Relaxed structures from a DFT study of perovskite SrSnO3; (001) film at +2% biaxial strain

They can include metastable forms, forms that only their symmetry keeps from distorting, and reference structures, such as a clean host or a free molecule. Many lattices were held, and may come from another functional. Learned potentials proposed many of the starting structures, and made any amorphous part.

A crystal, started in the perovskite structure (SrSnO3), loosely relaxed in PBEsol while clamped as a (001) film:
{"group": "P2_1/m", "cell": {"a": 5.717, "b": 8.25, "c": 5.76, "beta": 91.93}, "sites": [["O", "2e", 0.0702, 0.25, 0.524], ["O", "2e", 0.4294, 0.25, 0.0113], ["O", "4f", 0.2109, 0.5423, 0.7882], ["O", "4f", 0.2882, 0.5341, 0.2875], ["Sn", "2b", 0.5, 0, 0], ["Sn", "2c", 0, 0, 0.5], ["Sr", "2e", 0.0087, 0.75, 0.0326], ["Sr", "2e", 0.4935, 0.75, 0.534]]}

A crystal, started in the perovskite structure (SrSnO3), relaxed in PBEsol while clamped as a (001) film:
{"group": "Pnma", "cell": {"a": 5.834, "b": 7.967, "c": 5.834}, "sites": [["O", "4c", 0.0212, 0.25, 0.4203], ["O", "8d", 0.2197, 0.0409, 0.781], ["Sn", "4b", 0, 0, 0.5], ["Sr", "4c", 0.0319, 0.75, 0.0071]]}

A crystal, started in the perovskite structure (SrSnO3), relaxed in r2SCAN+rVV10 while clamped as a (001) film:
{"group": "Pnma", "cell": {"a": 5.824, "b": 7.957, "c": 5.824}, "sites": [["O", "4c", 0.0157, 0.25, 0.4262], ["O", "8d", 0.2241, 0.0377, 0.7764], ["Sn", "4b", 0, 0, 0.5], ["Sr", "4c", 0.0256, 0.75, 0.0055]]}

A crystal, started in the perovskite structure (SrSnO3), relaxed in LDA while clamped as a (001) film:
{"group": "Pnma", "cell": {"a": 5.778, "b": 7.889, "c": 5.778}, "sites": [["O", "4c", 0.0215, 0.25, 0.4195], ["O", "8d", 0.2197, 0.0413, 0.781], ["Sn", "4b", 0, 0, 0.5], ["Sr", "4c", 0.0324, 0.75, 0.0073]]}
